Relaxed crystal structures

Ag2CoGe2Te5 (R-3m), relaxed in r2SCAN+rVV10:
{"group": "R-3m", "cell": {"a": 3.968, "c": 53.335}, "sites": [["Ag", "6c", 0, 0, 0.1346], ["Co", "3a", 0, 0, 0], ["Ge", "6c", 0, 0, 0.066], ["Te", "3b", 0, 0, 0.5], ["Te", "6c", 0, 0, 0.2369], ["Te", "6c", 0, 0, 0.3571]]}

Ag2CoGe2Te5 (R-3m), relaxed in r2SCAN+rVV10:
{"group": "R-3m", "cell": {"a": 3.981, "c": 54.792}, "sites": [["Co", "3a", 0, 0, 0], ["Te", "6c", 0, 0, 0.3562], ["Ag", "6c", 0, 0, 0.4051], ["Te", "6c", 0, 0, 0.7695], ["Ge", "6c", 0, 0, 0.1339], ["Te", "3b", 0, 0, 0.5]]}

Ag2CoGe2Te5 (P-3), relaxed in r2SCAN+rVV10:
{"group": "P-3", "cell": {"a": 7.416, "c": 21.014}, "sites": [["Co", "1a", 0, 0, 0], ["Co", "3e", 0.5, 0, 0], ["Te", "2d", "2/3", "1/3", 0.0661], ["Te", "6g", 0.1629, 0.3322, 0.0652], ["Ag", "6g", 0.3304, 1.0105, 0.1849], ["Te", "2c", 0, 0, 0.2546], ["Te", "2d", "1/3", "2/3", 0.2518], ["Te", "2d", "2/3", "1/3", 0.2529], ["Ge", "6g", 0.6551, -0.0155, 0.3305], ["Te", "6g", 0.3589, -0.0037, 0.416], ["Ge", "2d", "1/3", "2/3", 0.4957], ["Ag", "2c", 0, 0, 0.4348]]}

Ag2CoGe2Te5 (P21), relaxed in r2SCAN+rVV10:
{"group": "P2_1", "cell": {"a": 12.899, "b": 6.378, "c": 6.36, "beta": 76.47}, "sites": [["Co", "2a", 0.0013, 0, 0.7501], ["Te", "2a", 0.0519, 0.6349, 0.5913], ["Te", "2a", 0.9419, 0.3627, 0.914], ["Te", "2a", 0.2067, 0.4224, 0.069], ["Te", "2a", 0.7895, 0.5882, 0.4212], ["Ge", "2a", 0.2532, 0.4958, 0.6251], ["Ge", "2a", 0.7225, 0.5201, 0.8594], ["Te", "2a", 0.517, 0.6748, 0.8274], ["Ag", "2a", 0.3747, 0.62, 0.2394], ["Ag", "2a", 0.5028, 0.9129, 0.4873]]}

Ag2CoGe2Te5 (Pca21), relaxed in r2SCAN+rVV10:
{"group": "Pca2_1", "cell": {"a": 6.14, "b": 52.041, "c": 6.195}, "sites": [["Co", "4a", 0.4991, 0.0314, 0], ["Te", "4a", 0.3697, 0.0154, 0.3677], ["Te", "4a", 0.6316, 0.0467, 0.6314], ["Co", "4a", -0.0101, 0.0917, 0.0038], ["Te", "4a", 0.3693, 0.0797, 0.1313], ["Te", "4a", 0.627, 0.1104, 0.8599], ["Te", "4a", 0.4791, 0.1652, 0.3562], ["Ge", "4a", 0.4805, 0.1686, -0.0897], ["Te", "4a", 0.4948, 0.2232, 0.8529], ["Ge", "4a", 0.4698, 0.2197, 0.4025], ["Te", "4a", 0.4907, 0.2813, 0.3439], ["Ge", "4a", 0.47, 0.2824, -0.105], ["Te", "4a", 0.4921, 0.3382, 0.8348], ["Ge", "4a", 0.4735, 0.3355, 0.3866], ["Ag", "4a", 0.5006, 0.3942, -0.1337], ["Te", "4a", 0.5014, 0.3957, 0.3552], ["Ag", "4a", 0.7518, 0.434, 0.1083], ["Ag", "4a", 0.2479, 0.4336, 0.1084], ["Te", "4a", 0.4996, 0.4723, 0.8568], ["Ag", "4a", 0.4991, 0.4716, 0.3565]]}

Ag2CoGe2Te5 (Pmma), relaxed in r2SCAN+rVV10:
{"group": "Pmma", "cell": {"a": 17.197, "b": 3.935, "c": 7.477}, "sites": [["Co", "2a", 0, 0, 0], ["Ge", "4i", 0.1308, 0, 0.0663], ["Te", "2e", 0.25, 0, 0.8377], ["Te", "4j", 0.1645, 0.5, 0.3224], ["Te", "4j", 0.0215, 0.5, 0.775], ["Ag", "4i", 0.1192, 0, 0.5902]]}

Ag2CoGe2Te5 (P21/c), relaxed in r2SCAN+rVV10:
{"group": "P2_1/c", "cell": {"a": 51.62, "b": 6.163, "c": 6.218, "beta": 90.65}, "sites": [["Co", "4e", 0.0321, 0.5004, 0.3351], ["Te", "4e", 0.0164, 0.3638, 0.695], ["Te", "4e", 0.0468, 0.6312, 0.9682], ["Co", "4e", 0.0925, 0.9898, 0.3404], ["Te", "4e", 0.0804, 0.3683, 0.467], ["Te", "4e", 0.111, 0.6282, 0.1975], ["Te", "4e", 0.1627, 0.4846, 0.7389], ["Ag", "4e", 0.1633, 0.4913, 0.25], ["Ag", "4e", 0.2, 0.7486, -0.0019], ["Ag", "4e", 0.2027, 0.2523, 0.4996], ["Te", "4e", 0.2398, 0.507, 0.2472], ["Ag", "4e", 0.2406, 0.5051, 0.7605], ["Te", "4e", 0.2971, 0.4887, 0.7265], ["Ge", "4e", 0.2992, 0.4685, 0.2798], ["Te", "4e", 0.3546, 0.4913, 0.2374], ["Ge", "4e", 0.3536, 0.4678, 0.7892], ["Te", "4e", 0.4132, 0.4914, 0.7422], ["Ge", "4e", 0.4145, 0.4685, 0.2921], ["Te", "4e", 0.4703, 0.4894, 0.2448], ["Ge", "4e", 0.4689, 0.4678, 0.7965]]}

Ag2CoGe2Te5 (Pc), relaxed in r2SCAN+rVV10:
{"group": "Pc", "cell": {"a": 6.175, "b": 51.74, "c": 6.143, "beta": 88.87}, "sites": [["Co", "2a", 0, 0.0315, 0.4988], ["Co", "2a", 0.4999, 0.0316, 0.0012], ["Co", "2a", 0.003, 0.0924, 0.99], ["Co", "2a", 0.5029, 0.0925, 0.5099], ["Te", "2a", 0.368, 0.0153, 0.3708], ["Te", "2a", 0.8671, 0.0154, 0.1311], ["Te", "2a", 0.631, 0.0471, 0.631], ["Te", "2a", 0.1316, 0.047, 0.8669], ["Te", "2a", 0.1325, 0.0799, 0.3667], ["Te", "2a", 0.6313, 0.0799, 0.1312], ["Te", "2a", 0.8598, 0.1107, 0.6272], ["Te", "2a", 0.3604, 0.1109, 0.8739], ["Te", "2a", 0.3953, 0.1628, 0.4875], ["Te", "2a", 0.8952, 0.1631, 0.0165], ["Ag", "2a", 0.9042, 0.1633, 0.4968], ["Ag", "2a", 0.4042, 0.1633, 0.0086], ["Ag", "2a", 0.651, 0.2007, 0.7527], ["Ag", "2a", 0.1487, 0.2007, 0.7549], ["Ag", "2a", 0.1525, 0.2026, 0.2554], ["Ag", "2a", 0.6492, 0.2028, 0.2527], ["Te", "2a", 0.8961, 0.2403, 0.5071], ["Te", "2a", 0.3965, 0.2404, 0.9958], ["Ag", "2a", 0.4049, 0.2412, 0.511], ["Ag", "2a", 0.9073, 0.2413, 0.0081], ["Te", "2a", 0.3736, 0.2979, 0.4809], ["Te", "2a", 0.8736, 0.298, 0.9826], ["Ge", "2a", 0.9166, 0.3003, 0.5214], ["Ge", "2a", 0.4166, 0.3003, 0.021], ["Te", "2a", 0.8789, 0.355, 0.4868], ["Te", "2a", 0.3789, 0.355, 0.986], ["Ge", "2a", 0.4217, 0.3537, 0.5259], ["Ge", "2a", 0.9217, 0.3536, 0.0261], ["Te", "2a", 0.3844, 0.4138, 0.4914], ["Te", "2a", 0.8843, 0.4138, 0.9917], ["Ge", "2a", 0.9283, 0.4153, 0.532], ["Ge", "2a", 0.4283, 0.4153, 0.032], ["Te", "2a", 0.8853, 0.4707, 0.4925], ["Te", "2a", 0.3854, 0.4707, 0.9924], ["Ge", "2a", 0.429, 0.4693, 0.5326], ["Ge", "2a", 0.9289, 0.4693, 0.0324]]}

Ag2CoGe2Te5 (Cm), relaxed in r2SCAN+rVV10:
{"group": "Cm", "cell": {"a": 37.571, "b": 3.918, "c": 7.101, "beta": 99.66}, "sites": [["Ag", "2a", 0, 0, 0], ["Ag", "2a", 0.0929, 0, 0.7437], ["Ag", "2a", 0.1872, 0, 0.4926], ["Ag", "2a", 0.8887, 0, 0.8679], ["Co", "2a", 0.4438, 0, 0.4359], ["Co", "2a", 0.7389, 0, 0.0481], ["Ge", "2a", 0.3811, 0, 0.3717], ["Ge", "2a", 0.5069, 0, 0.4993], ["Ge", "2a", 0.6773, 0, 0.9897], ["Ge", "2a", 0.8001, 0, 0.1357], ["Te", "2a", 0.0446, 0, 0.3632], ["Te", "2a", 0.1405, 0, 0.1326], ["Te", "2a", 0.2412, 0, 0.8204], ["Te", "2a", 0.2458, 0, 0.2894], ["Te", "2a", 0.343, 0, 0.0098], ["Te", "2a", 0.5439, 0, 0.8532], ["Te", "2a", 0.6414, 0, 0.6327], ["Te", "2a", 0.8405, 0, 0.5003], ["Te", "2a", 0.9415, 0, 0.2], ["Te", "2a", 0.946, 0, 0.6697]]}

Ag2CoGe2Te5 (Cm), relaxed in r2SCAN:
{"group": "Cm", "cell": {"a": 37.902, "b": 3.942, "c": 7.162, "beta": 99.8}, "sites": [["Ag", "2a", 0, 0, 0], ["Ag", "2a", 0.0932, 0, 0.7455], ["Ag", "2a", 0.1877, 0, 0.4963], ["Ag", "2a", 0.8889, 0, 0.8695], ["Co", "2a", 0.4439, 0, 0.4365], ["Co", "2a", 0.7393, 0, 0.0519], ["Ge", "2a", 0.3815, 0, 0.3708], ["Ge", "2a", 0.5066, 0, 0.5005], ["Ge", "2a", 0.6781, 0, 0.9929], ["Ge", "2a", 0.8005, 0, 0.138], ["Te", "2a", 0.0437, 0, 0.3651], ["Te", "2a", 0.1419, 0, 0.1348], ["Te", "2a", 0.2411, 0, 0.8259], ["Te", "2a", 0.2462, 0, 0.2913], ["Te", "2a", 0.343, 0, 0.0125], ["Te", "2a", 0.5436, 0, 0.8513], ["Te", "2a", 0.6421, 0, 0.6392], ["Te", "2a", 0.8416, 0, 0.4986], ["Te", "2a", 0.9416, 0, 0.2016], ["Te", "2a", 0.9458, 0, 0.6693]]}
